Relaxed structures from a DFT study of an adlayer of OH on N-terminated ε-TaN(10-11)

They can include metastable forms and reference structures, such as a clean host or a free molecule. Learned potentials proposed many of the starting structures, and made any amorphous part.

A slab (H10N48O10Ta48), relaxed in rev-vdW-DF2 with the first 56 atoms held:
116
Lattice="10.7408 0 0 0 10.4199 0 0 0 25" pbc="T T F"
N 3.712 1.023 6
N 9.083 3.628 6
N 3.712 6.233 6
N 9.083 8.838 6
Ta 5.541 0 6.553
Ta 0.17 2.605 6.553
Ta 5.541 5.21 6.553
Ta 0.17 7.815 6.553
Ta 2.224 0 6.961
N 7.594 0.559 6.961
Ta 7.594 2.605 6.961
N 2.224 3.164 6.961
Ta 2.224 5.21 6.961
N 7.594 5.769 6.961
Ta 7.594 7.815 6.961
N 2.224 8.374 6.961
Ta 9.648 0 7.369
Ta 4.277 2.605 7.369
Ta 9.648 5.21 7.369
Ta 4.277 7.815 7.369
N 0.735 1.023 7.922
N 6.106 3.628 7.922
N 0.735 6.233 7.922
N 6.106 8.838 7.922
N 5.292 1.023 8.447
N 10.662 3.628 8.447
N 5.292 6.233 8.447
N 10.662 8.838 8.447
Ta 7.12 0 9
Ta 1.75 2.605 9
Ta 7.12 5.21 9
Ta 1.75 7.815 9
Ta 3.803 0 9.408
N 9.174 0.559 9.408
Ta 9.174 2.605 9.408
N 3.803 3.164 9.408
Ta 3.803 5.21 9.408
N 9.174 5.769 9.408
Ta 9.174 7.815 9.408
N 3.803 8.374 9.408
Ta 0.486 0 9.816
Ta 5.857 2.605 9.816
Ta 0.486 5.21 9.816
Ta 5.857 7.815 9.816
N 2.315 1.023 10.369
N 7.685 3.628 10.369
N 2.315 6.233 10.369
N 7.685 8.838 10.369
N 6.872 1.023 10.894
N 1.501 3.628 10.894
N 6.872 6.233 10.894
N 1.501 8.838 10.894
Ta 8.7 0 11.447
Ta 3.33 2.605 11.447
Ta 8.7 5.21 11.447
Ta 3.33 7.815 11.447
Ta 5.386 0.002 11.847
N 0.022 0.571 11.842
N 5.381 3.168 11.834
N 0.005 5.762 11.846
Ta 0.011 7.812 11.835
Ta 0.006 2.61 11.859
Ta 5.374 5.215 11.855
N 5.391 8.377 11.855
Ta 7.445 2.605 12.237
Ta 2.076 5.204 12.239
Ta 2.083 0.001 12.268
Ta 7.459 7.813 12.281
N 3.89 1.02 12.788
N 9.25 3.633 12.835
N 3.891 6.242 12.843
N 9.28 8.837 12.792
N 8.464 1.008 13.359
N 3.075 3.604 13.37
N 8.419 6.206 13.481
N 3.075 8.812 13.453
Ta 4.954 2.543 13.892
Ta 10.365 5.17 13.901
Ta 5.045 7.806 13.897
Ta 10.362 10.384 13.897
N 6.912 3.147 14.148
N 1.593 0.674 14.195
N 1.546 5.758 14.153
N 6.978 8.495 14.231
Ta 6.872 0.064 14.271
Ta 1.482 2.653 14.287
Ta 6.817 5.167 14.33
Ta 1.483 7.788 14.281
Ta 3.578 0.044 14.779
Ta 8.941 2.58 14.769
Ta 3.571 5.203 14.77
Ta 8.995 7.893 14.78
N 10.651 3.593 15.149
N 5.354 6.182 15.13
N 0.045 8.762 15.132
N 5.3 0.96 15.154
O 10.069 1.037 15.703
O 4.705 3.675 15.673
O 9.964 6.218 15.717
O 4.546 8.776 15.73
O 8.148 4.335 15.807
O 2.763 6.908 15.828
O 7.705 1.351 15.976
O 2.344 3.94 15.968
H 8.794 4.955 16.224
H 3.406 7.547 16.227
H 9.469 0.576 16.326
H 6.855 1.75 16.257
H 4.14 3.214 16.328
H 1.482 4.299 16.264
H 10.633 6.406 16.401
H 5.166 9.006 16.443
O 2.731 10.386 16.547
H 1.811 0.27 16.628
O 8.246 7.905 16.593
H 7.344 8.225 16.737

A slab (H10N48O10Ta48), relaxed in rev-vdW-DF2 with the first 56 atoms held:
116
Lattice="10.7408 0 0 0 10.4199 0 0 0 25" pbc="T T F"
N 3.712 1.023 6
N 9.083 3.628 6
N 3.712 6.233 6
N 9.083 8.838 6
Ta 5.541 0 6.553
Ta 0.17 2.605 6.553
Ta 5.541 5.21 6.553
Ta 0.17 7.815 6.553
Ta 2.224 0 6.961
N 7.594 0.559 6.961
Ta 7.594 2.605 6.961
N 2.224 3.164 6.961
Ta 2.224 5.21 6.961
N 7.594 5.769 6.961
Ta 7.594 7.815 6.961
N 2.224 8.374 6.961
Ta 9.648 0 7.369
Ta 4.277 2.605 7.369
Ta 9.648 5.21 7.369
Ta 4.277 7.815 7.369
N 0.735 1.023 7.922
N 6.106 3.628 7.922
N 0.735 6.233 7.922
N 6.106 8.838 7.922
N 5.292 1.023 8.447
N 10.662 3.628 8.447
N 5.292 6.233 8.447
N 10.662 8.838 8.447
Ta 7.12 0 9
Ta 1.75 2.605 9
Ta 7.12 5.21 9
Ta 1.75 7.815 9
Ta 3.803 0 9.408
N 9.174 0.559 9.408
Ta 9.174 2.605 9.408
N 3.803 3.164 9.408
Ta 3.803 5.21 9.408
N 9.174 5.769 9.408
Ta 9.174 7.815 9.408
N 3.803 8.374 9.408
Ta 0.486 0 9.816
Ta 5.857 2.605 9.816
Ta 0.486 5.21 9.816
Ta 5.857 7.815 9.816
N 2.315 1.023 10.369
N 7.685 3.628 10.369
N 2.315 6.233 10.369
N 7.685 8.838 10.369
N 6.872 1.023 10.894
N 1.501 3.628 10.894
N 6.872 6.233 10.894
N 1.501 8.838 10.894
Ta 8.7 0 11.447
Ta 3.33 2.605 11.447
Ta 8.7 5.21 11.447
Ta 3.33 7.815 11.447
Ta 5.371 0.005 11.836
N 0.015 0.553 11.84
Ta 0.009 2.598 11.845
N 0.019 5.779 11.837
Ta 10.734 7.819 11.832
N 5.378 8.385 11.85
N 5.391 3.173 11.852
Ta 5.382 5.215 11.857
Ta 7.463 2.611 12.283
Ta 2.096 5.225 12.251
Ta 7.433 7.824 12.271
Ta 2.081 10.409 12.263
N 3.89 1.024 12.802
N 9.271 3.623 12.835
N 3.901 6.245 12.805
N 9.253 8.831 12.798
N 8.463 0.988 13.383
N 3.058 3.596 13.393
N 8.424 6.176 13.357
N 3.037 8.803 13.427
Ta 4.994 2.576 13.914
Ta 10.401 5.173 13.882
Ta 4.97 7.798 13.923
Ta 10.354 10.368 13.906
N 1.599 0.61 14.204
Ta 1.445 2.603 14.178
N 6.98 3.28 14.242
N 1.63 5.851 14.193
N 6.971 8.483 14.236
Ta 6.844 0.045 14.266
Ta 6.825 5.268 14.316
Ta 1.45 7.828 14.35
Ta 8.99 7.733 14.699
Ta 3.598 0.033 14.793
Ta 8.975 2.612 14.836
Ta 3.604 5.175 14.772
N 5.299 0.983 15.125
N 0.033 3.556 15.086
N 5.274 6.192 15.162
N 10.599 8.783 15.181
O 10.137 1.05 15.721
O 4.594 3.569 15.697
O 10.044 6.159 15.685
O 4.515 8.812 15.71
O 7.719 1.103 15.893
O 7.712 6.647 15.963
H 6.86 7.038 16.245
O 2.172 7.882 16.233
H 3.784 8.345 16.22
H 9.523 0.587 16.328
H 9.408 5.677 16.262
H 7.012 1.54 16.406
H 4.142 3.153 16.456
O 8.493 3.579 16.529
O 2.683 4.886 16.479
O 2.885 0.394 16.593
H 1.847 5.372 16.597
H 1.936 0.603 16.657
H 1.65 8.378 16.889
H 9.231 3.621 17.163

A slab (H10N48O10Ta48), relaxed in rev-vdW-DF2 with the first 56 atoms held:
116
Lattice="10.7408 0 0 0 10.4199 0 0 0 25" pbc="T T F"
N 3.712 1.023 6
N 9.083 3.628 6
N 3.712 6.233 6
N 9.083 8.838 6
Ta 5.541 0 6.553
Ta 0.17 2.605 6.553
Ta 5.541 5.21 6.553
Ta 0.17 7.815 6.553
Ta 2.224 0 6.961
N 7.594 0.559 6.961
Ta 7.594 2.605 6.961
N 2.224 3.164 6.961
Ta 2.224 5.21 6.961
N 7.594 5.769 6.961
Ta 7.594 7.815 6.961
N 2.224 8.374 6.961
Ta 9.648 0 7.369
Ta 4.277 2.605 7.369
Ta 9.648 5.21 7.369
Ta 4.277 7.815 7.369
N 0.735 1.023 7.922
N 6.106 3.628 7.922
N 0.735 6.233 7.922
N 6.106 8.838 7.922
N 5.292 1.023 8.447
N 10.662 3.628 8.447
N 5.292 6.233 8.447
N 10.662 8.838 8.447
Ta 7.12 0 9
Ta 1.75 2.605 9
Ta 7.12 5.21 9
Ta 1.75 7.815 9
Ta 3.803 0 9.408
N 9.174 0.559 9.408
Ta 9.174 2.605 9.408
N 3.803 3.164 9.408
Ta 3.803 5.21 9.408
N 9.174 5.769 9.408
Ta 9.174 7.815 9.408
N 3.803 8.374 9.408
Ta 0.486 0 9.816
Ta 5.857 2.605 9.816
Ta 0.486 5.21 9.816
Ta 5.857 7.815 9.816
N 2.315 1.023 10.369
N 7.685 3.628 10.369
N 2.315 6.233 10.369
N 7.685 8.838 10.369
N 6.872 1.023 10.894
N 1.501 3.628 10.894
N 6.872 6.233 10.894
N 1.501 8.838 10.894
Ta 8.7 0 11.447
Ta 3.33 2.605 11.447
Ta 8.7 5.21 11.447
Ta 3.33 7.815 11.447
Ta 5.369 0.004 11.832
Ta 0.015 2.603 11.847
N 5.39 3.179 11.838
N 0.012 5.77 11.834
Ta 0.01 7.815 11.85
N 5.381 8.378 11.849
N 0.017 0.562 11.852
Ta 5.378 5.217 11.862
Ta 2.078 5.211 12.24
Ta 7.454 7.819 12.246
Ta 2.084 0 12.28
Ta 7.45 2.605 12.27
N 3.899 1.028 12.792
N 9.261 3.615 12.793
N 3.888 6.248 12.84
N 9.27 8.837 12.807
N 8.414 0.981 13.431
N 3.087 3.612 13.365
N 8.442 6.186 13.357
N 3.054 8.814 13.479
Ta 4.984 2.579 13.897
Ta 10.339 5.135 13.892
Ta 5.03 7.802 13.909
Ta 10.376 10.386 13.905
N 1.593 0.674 14.213
N 6.975 3.272 14.207
N 1.549 5.768 14.151
N 6.992 8.411 14.186
Ta 6.835 0.008 14.334
Ta 1.496 2.656 14.289
Ta 6.849 5.255 14.289
Ta 1.449 7.783 14.344
Ta 8.976 7.737 14.706
Ta 3.607 0.067 14.785
Ta 8.971 2.592 14.78
Ta 3.575 5.207 14.767
N 5.297 6.212 15.144
N 10.688 8.753 15.144
N 5.344 1 15.151
N 10.661 3.556 15.152
O 9.968 0.944 15.708
O 4.701 3.671 15.7
O 10.098 6.225 15.679
O 4.653 8.841 15.721
O 2.801 6.965 15.805
O 2.336 3.961 15.967
O 7.742 6.572 15.962
H 3.445 7.58 16.236
O 7.506 9.879 16.214
H 9.389 0.422 16.305
H 4.107 3.214 16.331
H 1.494 4.353 16.276
H 6.891 6.959 16.254
H 5.417 9.075 16.292
H 9.536 5.789 16.35
O 8.035 2.368 16.515
O 2.727 10.34 16.527
H 1.806 0.218 16.617
H 7.14 2.749 16.552
H 7.445 0.216 16.835

A slab (H12N48O12Ta48), relaxed in rev-vdW-DF2 with the first 56 atoms held:
120
Lattice="10.7408 0 0 0 10.4199 0 0 0 25" pbc="T T F"
N 3.712 1.023 6
N 9.083 3.628 6
N 3.712 6.233 6
N 9.083 8.838 6
Ta 5.541 0 6.553
Ta 0.17 2.605 6.553
Ta 5.541 5.21 6.553
Ta 0.17 7.815 6.553
Ta 2.224 0 6.961
N 7.594 0.559 6.961
Ta 7.594 2.605 6.961
N 2.224 3.164 6.961
Ta 2.224 5.21 6.961
N 7.594 5.769 6.961
Ta 7.594 7.815 6.961
N 2.224 8.374 6.961
Ta 9.648 0 7.369
Ta 4.277 2.605 7.369
Ta 9.648 5.21 7.369
Ta 4.277 7.815 7.369
N 0.735 1.023 7.922
N 6.106 3.628 7.922
N 0.735 6.233 7.922
N 6.106 8.838 7.922
N 5.292 1.023 8.447
N 10.662 3.628 8.447
N 5.292 6.233 8.447
N 10.662 8.838 8.447
Ta 7.12 0 9
Ta 1.75 2.605 9
Ta 7.12 5.21 9
Ta 1.75 7.815 9
Ta 3.803 0 9.408
N 9.174 0.559 9.408
Ta 9.174 2.605 9.408
N 3.803 3.164 9.408
Ta 3.803 5.21 9.408
N 9.174 5.769 9.408
Ta 9.174 7.815 9.408
N 3.803 8.374 9.408
Ta 0.486 0 9.816
Ta 5.857 2.605 9.816
Ta 0.486 5.21 9.816
Ta 5.857 7.815 9.816
N 2.315 1.023 10.369
N 7.685 3.628 10.369
N 2.315 6.233 10.369
N 7.685 8.838 10.369
N 6.872 1.023 10.894
N 1.501 3.628 10.894
N 6.872 6.233 10.894
N 1.501 8.838 10.894
Ta 8.7 0 11.447
Ta 3.33 2.605 11.447
Ta 8.7 5.21 11.447
Ta 3.33 7.815 11.447
N 0.022 0.573 11.837
Ta 10.737 2.617 11.838
N 5.386 3.179 11.838
N 0.022 5.783 11.837
Ta 10.737 7.827 11.838
N 5.386 8.389 11.838
Ta 5.386 0.009 11.85
Ta 5.386 5.219 11.85
Ta 2.095 0.002 12.255
Ta 7.447 2.609 12.254
Ta 2.095 5.212 12.255
Ta 7.447 7.819 12.253
N 3.904 1.017 12.801
N 9.259 3.644 12.822
N 3.904 6.227 12.801
N 9.259 8.854 12.822
N 8.464 0.992 13.427
N 3.038 3.574 13.417
N 8.464 6.203 13.427
N 3.038 8.784 13.417
Ta 4.993 2.566 13.884
Ta 10.42 5.207 13.888
Ta 4.993 7.776 13.884
Ta 10.42 10.417 13.887
N 6.915 3.233 14.15
N 6.916 8.444 14.15
N 1.643 0.616 14.203
N 1.643 5.827 14.203
Ta 1.447 2.626 14.316
Ta 1.446 7.836 14.316
Ta 6.887 0.049 14.446
Ta 6.887 5.258 14.446
Ta 8.951 2.638 14.768
Ta 3.624 5.154 14.788
Ta 8.95 7.849 14.769
Ta 3.624 10.363 14.788
N 5.283 0.961 15.149
N 10.67 3.635 15.122
N 5.284 6.171 15.148
N 10.668 8.845 15.122
O 10.063 1.063 15.696
O 4.571 3.517 15.695
O 10.062 6.272 15.696
O 4.571 8.726 15.695
O 8.191 4.288 15.852
O 8.188 9.497 15.855
O 7.679 1.545 16
O 7.679 6.754 16
H 0.116 1.333 16.212
H 6.861 2.017 16.248
H 0.116 6.543 16.212
H 6.86 7.225 16.248
O 1.955 2.325 16.296
H 4.007 3.048 16.35
H 8.783 4.915 16.326
O 1.953 7.535 16.296
H 8.781 10.122 16.33
H 4.009 8.258 16.352
O 2.811 5.042 16.569
O 2.811 10.25 16.569
H 2.328 0.669 16.77
H 1.813 3.152 16.805
H 2.328 5.881 16.768
H 1.813 8.362 16.805

A slab (H12N48O12Ta48), relaxed in rev-vdW-DF2 with the first 56 atoms held:
120
Lattice="10.7408 0 0 0 10.4199 0 0 0 25" pbc="T T F"
N 3.712 1.023 6
N 9.083 3.628 6
N 3.712 6.233 6
N 9.083 8.838 6
Ta 5.541 0 6.553
Ta 0.17 2.605 6.553
Ta 5.541 5.21 6.553
Ta 0.17 7.815 6.553
Ta 2.224 0 6.961
N 7.594 0.559 6.961
Ta 7.594 2.605 6.961
N 2.224 3.164 6.961
Ta 2.224 5.21 6.961
N 7.594 5.769 6.961
Ta 7.594 7.815 6.961
N 2.224 8.374 6.961
Ta 9.648 0 7.369
Ta 4.277 2.605 7.369
Ta 9.648 5.21 7.369
Ta 4.277 7.815 7.369
N 0.735 1.023 7.922
N 6.106 3.628 7.922
N 0.735 6.233 7.922
N 6.106 8.838 7.922
N 5.292 1.023 8.447
N 10.662 3.628 8.447
N 5.292 6.233 8.447
N 10.662 8.838 8.447
Ta 7.12 0 9
Ta 1.75 2.605 9
Ta 7.12 5.21 9
Ta 1.75 7.815 9
Ta 3.803 0 9.408
N 9.174 0.559 9.408
Ta 9.174 2.605 9.408
N 3.803 3.164 9.408
Ta 3.803 5.21 9.408
N 9.174 5.769 9.408
Ta 9.174 7.815 9.408
N 3.803 8.374 9.408
Ta 0.486 0 9.816
Ta 5.857 2.605 9.816
Ta 0.486 5.21 9.816
Ta 5.857 7.815 9.816
N 2.315 1.023 10.369
N 7.685 3.628 10.369
N 2.315 6.233 10.369
N 7.685 8.838 10.369
N 6.872 1.023 10.894
N 1.501 3.628 10.894
N 6.872 6.233 10.894
N 1.501 8.838 10.894
Ta 8.7 0 11.447
Ta 3.33 2.605 11.447
Ta 8.7 5.21 11.447
Ta 3.33 7.815 11.447
N 0.023 0.566 11.843
Ta 10.738 2.61 11.836
N 5.387 3.178 11.84
Ta 5.387 5.219 11.848
N 0.019 5.785 11.833
Ta 10.731 7.829 11.834
N 5.389 8.391 11.834
Ta 5.386 0.01 11.852
Ta 7.448 2.606 12.25
Ta 2.091 0.002 12.258
Ta 2.094 5.207 12.255
Ta 7.446 7.821 12.254
N 3.905 1.022 12.809
N 9.262 3.638 12.817
N 3.906 6.232 12.789
N 9.258 8.855 12.825
N 8.462 0.988 13.43
N 3.041 3.584 13.422
N 8.464 6.202 13.424
N 3.048 8.786 13.391
Ta 5.002 2.594 13.887
Ta 10.414 5.205 13.879
Ta 4.988 7.786 13.882
Ta 10.423 10.403 13.899
N 6.916 3.231 14.149
N 1.654 0.581 14.246
N 1.63 5.842 14.193
N 6.917 8.447 14.152
Ta 1.456 7.834 14.301
Ta 6.883 0.049 14.442
Ta 1.456 2.63 14.362
Ta 6.891 5.26 14.438
Ta 3.64 10.363 14.744
Ta 8.944 2.628 14.766
Ta 3.629 5.2 14.77
Ta 8.958 7.84 14.77
N 5.276 0.978 15.149
N 10.668 3.618 15.112
N 5.308 6.185 15.142
N 10.656 8.837 15.141
O 10.04 1.048 15.712
O 4.556 3.562 15.706
O 10.06 6.235 15.7
O 4.53 8.742 15.698
O 8.193 4.283 15.848
O 8.182 9.502 15.849
O 7.667 1.551 16.005
O 7.687 6.758 16.007
H 3.797 3.07 16.15
H 6.846 2.03 16.229
O 2.237 2.451 16.17
H 6.861 7.227 16.234
O 2.147 7.973 16.195
H 3.75 8.271 16.152
H 0.06 1.272 16.283
H 8.795 4.912 16.307
H 0.11 6.387 16.257
H 8.78 10.126 16.319
O 2.775 5.315 16.515
H 2.478 1.536 16.559
O 2.936 0.123 16.669
H 1.76 8.706 16.713
H 3.239 4.952 17.288
H 3.641 10.397 17.325

A slab (H12N48O12Ta48), relaxed in rev-vdW-DF2 with the first 56 atoms held:
120
Lattice="10.7408 0 0 0 10.4199 0 0 0 25" pbc="T T F"
N 3.712 1.023 6
N 9.083 3.628 6
N 3.712 6.233 6
N 9.083 8.838 6
Ta 5.541 0 6.553
Ta 0.17 2.605 6.553
Ta 5.541 5.21 6.553
Ta 0.17 7.815 6.553
Ta 2.224 0 6.961
N 7.594 0.559 6.961
Ta 7.594 2.605 6.961
N 2.224 3.164 6.961
Ta 2.224 5.21 6.961
N 7.594 5.769 6.961
Ta 7.594 7.815 6.961
N 2.224 8.374 6.961
Ta 9.648 0 7.369
Ta 4.277 2.605 7.369
Ta 9.648 5.21 7.369
Ta 4.277 7.815 7.369
N 0.735 1.023 7.922
N 6.106 3.628 7.922
N 0.735 6.233 7.922
N 6.106 8.838 7.922
N 5.292 1.023 8.447
N 10.662 3.628 8.447
N 5.292 6.233 8.447
N 10.662 8.838 8.447
Ta 7.12 0 9
Ta 1.75 2.605 9
Ta 7.12 5.21 9
Ta 1.75 7.815 9
Ta 3.803 0 9.408
N 9.174 0.559 9.408
Ta 9.174 2.605 9.408
N 3.803 3.164 9.408
Ta 3.803 5.21 9.408
N 9.174 5.769 9.408
Ta 9.174 7.815 9.408
N 3.803 8.374 9.408
Ta 0.486 0 9.816
Ta 5.857 2.605 9.816
Ta 0.486 5.21 9.816
Ta 5.857 7.815 9.816
N 2.315 1.023 10.369
N 7.685 3.628 10.369
N 2.315 6.233 10.369
N 7.685 8.838 10.369
N 6.872 1.023 10.894
N 1.501 3.628 10.894
N 6.872 6.233 10.894
N 1.501 8.838 10.894
Ta 8.7 0 11.447
Ta 3.33 2.605 11.447
Ta 8.7 5.21 11.447
Ta 3.33 7.815 11.447
N 0.022 0.568 11.841
Ta 10.738 2.611 11.834
N 5.387 3.176 11.841
Ta 5.389 5.218 11.847
N 0.021 5.783 11.835
Ta 10.734 7.827 11.838
N 5.387 8.393 11.834
Ta 5.384 0.012 11.852
Ta 7.45 2.605 12.249
Ta 2.09 0.003 12.254
Ta 2.096 5.207 12.258
Ta 7.444 7.823 12.256
N 3.903 1.022 12.809
N 9.263 3.638 12.818
N 3.908 6.229 12.793
N 9.257 8.856 12.826
N 8.46 0.987 13.43
N 3.045 3.584 13.422
N 8.469 6.205 13.423
N 3.037 8.786 13.397
Ta 5.003 2.587 13.89
Ta 10.419 5.205 13.882
Ta 4.982 7.787 13.881
Ta 10.421 10.406 13.892
N 6.918 3.227 14.144
N 1.648 0.583 14.233
N 1.638 5.832 14.204
N 6.912 8.452 14.156
Ta 1.447 7.83 14.292
Ta 6.877 0.052 14.446
Ta 1.461 2.632 14.363
Ta 6.9 5.258 14.434
Ta 8.946 2.627 14.765
Ta 3.642 5.201 14.783
Ta 8.95 7.847 14.771
Ta 3.623 10.359 14.752
N 10.67 3.619 15.113
N 5.328 6.196 15.121
N 10.662 8.836 15.137
N 5.261 0.966 15.158
O 10.041 1.043 15.708
O 4.6 3.568 15.691
O 10.055 6.25 15.693
O 4.479 8.719 15.712
O 8.193 4.279 15.847
O 8.182 9.505 15.851
O 7.664 1.548 16.001
O 7.691 6.759 16.008
O 2.252 2.424 16.146
H 6.853 2.037 16.241
H 3.897 3.129 16.245
H 0.097 6.477 16.236
H 6.857 7.212 16.24
H 3.758 8.22 16.193
H 0.063 1.259 16.281
H 8.789 4.904 16.318
O 2.014 7.735 16.296
H 8.78 10.13 16.319
O 2.835 0.041 16.642
H 2.453 1.515 16.556
O 2.956 5.288 16.581
H 2.435 6.101 16.778
H 1.614 8.477 16.79
H 3.495 10.264 17.33

A slab (H12N48O12Ta48), relaxed in rev-vdW-DF2 with the first 56 atoms held:
120
Lattice="10.7408 0 0 0 10.4199 0 0 0 25" pbc="T T F"
N 3.712 1.023 6
N 9.083 3.628 6
N 3.712 6.233 6
N 9.083 8.838 6
Ta 5.541 0 6.553
Ta 0.17 2.605 6.553
Ta 5.541 5.21 6.553
Ta 0.17 7.815 6.553
Ta 2.224 0 6.961
N 7.594 0.559 6.961
Ta 7.594 2.605 6.961
N 2.224 3.164 6.961
Ta 2.224 5.21 6.961
N 7.594 5.769 6.961
Ta 7.594 7.815 6.961
N 2.224 8.374 6.961
Ta 9.648 0 7.369
Ta 4.277 2.605 7.369
Ta 9.648 5.21 7.369
Ta 4.277 7.815 7.369
N 0.735 1.023 7.922
N 6.106 3.628 7.922
N 0.735 6.233 7.922
N 6.106 8.838 7.922
N 5.292 1.023 8.447
N 10.662 3.628 8.447
N 5.292 6.233 8.447
N 10.662 8.838 8.447
Ta 7.12 0 9
Ta 1.75 2.605 9
Ta 7.12 5.21 9
Ta 1.75 7.815 9
Ta 3.803 0 9.408
N 9.174 0.559 9.408
Ta 9.174 2.605 9.408
N 3.803 3.164 9.408
Ta 3.803 5.21 9.408
N 9.174 5.769 9.408
Ta 9.174 7.815 9.408
N 3.803 8.374 9.408
Ta 0.486 0 9.816
Ta 5.857 2.605 9.816
Ta 0.486 5.21 9.816
Ta 5.857 7.815 9.816
N 2.315 1.023 10.369
N 7.685 3.628 10.369
N 2.315 6.233 10.369
N 7.685 8.838 10.369
N 6.872 1.023 10.894
N 1.501 3.628 10.894
N 6.872 6.233 10.894
N 1.501 8.838 10.894
Ta 8.7 0 11.447
Ta 3.33 2.605 11.447
Ta 8.7 5.21 11.447
Ta 3.33 7.815 11.447
N 0.024 0.575 11.833
Ta 10.735 2.615 11.833
N 5.387 3.179 11.835
N 0.021 5.781 11.841
Ta 10.733 7.825 11.837
N 5.386 8.39 11.838
Ta 5.386 0.01 11.851
Ta 5.387 5.219 11.85
Ta 7.45 2.609 12.247
Ta 2.098 0.001 12.254
Ta 2.094 5.211 12.26
Ta 7.447 7.819 12.254
N 3.904 1.018 12.802
N 9.267 3.639 12.823
N 3.905 6.228 12.804
N 9.257 8.856 12.815
N 8.447 0.989 13.404
N 3.04 3.577 13.423
N 8.466 6.204 13.429
N 3.038 8.786 13.42
Ta 10.414 0.002 13.88
Ta 4.997 2.573 13.877
Ta 10.42 5.197 13.898
Ta 4.995 7.786 13.881
N 6.923 3.222 14.143
N 1.644 0.619 14.208
N 1.642 5.83 14.214
N 6.923 8.46 14.155
Ta 1.43 7.844 14.312
Ta 6.884 0.059 14.429
Ta 1.454 2.614 14.356
Ta 6.893 5.246 14.427
Ta 8.957 2.605 14.781
Ta 3.635 5.168 14.788
Ta 8.931 7.852 14.773
Ta 3.618 10.37 14.784
N 5.289 0.959 15.138
N 10.677 3.623 15.13
N 5.305 6.183 15.136
N 10.654 8.841 15.12
O 10.022 1.039 15.668
O 4.602 3.539 15.684
O 10.053 6.272 15.7
O 4.561 8.732 15.705
O 8.207 4.293 15.822
O 7.664 1.571 16.023
O 7.671 6.768 16.02
O 8.236 9.508 15.994
H 9.439 0.446 16.214
H 6.855 2.072 16.243
O 2.215 2.533 16.231
H 3.931 3.042 16.23
H 0.093 6.528 16.238
H 6.785 7.145 16.197
H 8.8 4.917 16.299
O 2.017 7.636 16.284
H 3.937 8.243 16.294
O 2.895 5.183 16.596
O 2.817 10.322 16.573
H 2.274 0.703 16.748
H 1.973 3.318 16.77
H 2.433 6.039 16.781
H 1.843 8.467 16.777
H 7.681 9.277 16.762

A slab (H13N48O13Ta48), relaxed in rev-vdW-DF2 with the first 56 atoms held:
122
Lattice="10.7408 0 0 0 10.4199 0 0 0 25" pbc="T T F"
N 3.712 1.023 6
N 9.083 3.628 6
N 3.712 6.233 6
N 9.083 8.838 6
Ta 5.541 0 6.553
Ta 0.17 2.605 6.553
Ta 5.541 5.21 6.553
Ta 0.17 7.815 6.553
Ta 2.224 0 6.961
N 7.594 0.559 6.961
Ta 7.594 2.605 6.961
N 2.224 3.164 6.961
Ta 2.224 5.21 6.961
N 7.594 5.769 6.961
Ta 7.594 7.815 6.961
N 2.224 8.374 6.961
Ta 9.648 0 7.369
Ta 4.277 2.605 7.369
Ta 9.648 5.21 7.369
Ta 4.277 7.815 7.369
N 0.735 1.023 7.922
N 6.106 3.628 7.922
N 0.735 6.233 7.922
N 6.106 8.838 7.922
N 5.292 1.023 8.447
N 10.662 3.628 8.447
N 5.292 6.233 8.447
N 10.662 8.838 8.447
Ta 7.12 0 9
Ta 1.75 2.605 9
Ta 7.12 5.21 9
Ta 1.75 7.815 9
Ta 3.803 0 9.408
N 9.174 0.559 9.408
Ta 9.174 2.605 9.408
N 3.803 3.164 9.408
Ta 3.803 5.21 9.408
N 9.174 5.769 9.408
Ta 9.174 7.815 9.408
N 3.803 8.374 9.408
Ta 0.486 0 9.816
Ta 5.857 2.605 9.816
Ta 0.486 5.21 9.816
Ta 5.857 7.815 9.816
N 2.315 1.023 10.369
N 7.685 3.628 10.369
N 2.315 6.233 10.369
N 7.685 8.838 10.369
N 6.872 1.023 10.894
N 1.501 3.628 10.894
N 6.872 6.233 10.894
N 1.501 8.838 10.894
Ta 8.7 0 11.447
Ta 3.33 2.605 11.447
Ta 8.7 5.21 11.447
Ta 3.33 7.815 11.447
Ta 10.731 2.604 11.833
N 5.386 3.179 11.833
N 0.026 5.771 11.827
Ta 0.008 7.812 11.821
N 5.388 8.394 11.836
Ta 5.38 0.011 11.855
N 0.007 0.565 11.864
Ta 5.389 5.22 11.85
Ta 7.448 2.612 12.244
Ta 2.078 0.011 12.261
Ta 2.104 5.197 12.257
Ta 7.445 7.823 12.26
N 3.896 1.023 12.803
N 9.265 3.646 12.811
N 3.908 6.225 12.801
N 9.283 8.829 12.787
N 8.42 1.034 13.384
N 3.046 3.564 13.427
N 8.466 6.204 13.412
N 3.048 8.809 13.383
Ta 5.012 2.575 13.879
Ta 10.421 5.207 13.876
Ta 4.984 7.79 13.881
Ta 10.333 10.377 13.991
N 6.924 3.234 14.143
N 1.62 0.619 14.209
N 1.659 5.784 14.212
N 6.899 8.434 14.161
Ta 1.522 7.783 14.275
Ta 1.435 2.611 14.368
Ta 6.895 5.267 14.428
Ta 6.89 0.028 14.479
Ta 8.954 2.638 14.759
Ta 3.657 5.155 14.783
Ta 9.016 7.84 14.753
Ta 3.6 10.381 14.797
N 10.676 3.654 15.103
N 5.316 6.188 15.137
N 0.067 8.759 15.106
N 5.222 0.996 15.165
O 8.685 9.745 15.235
O 10.163 1.211 15.715
O 4.666 3.559 15.688
O 10.082 6.24 15.7
O 4.418 8.683 15.716
O 8.198 4.312 15.834
O 7.686 1.559 16.038
O 7.759 6.847 16.037
H 6.891 2.097 16.227
O 2.252 2.548 16.198
H 0.133 6.464 16.23
H 3.674 8.174 16.181
H 9.607 0.658 16.31
H 4.05 3.039 16.262
H 8.8 4.938 16.299
H 6.943 7.336 16.258
O 2.123 7.614 16.286
O 2.902 5.124 16.6
O 2.791 10.332 16.594
H 2.131 3.394 16.697
H 5.629 9.345 16.706
O 6.596 9.571 16.678
H 2.265 0.723 16.768
H 2.443 5.974 16.804
H 1.83 8.421 16.763
H 6.756 10.356 17.234
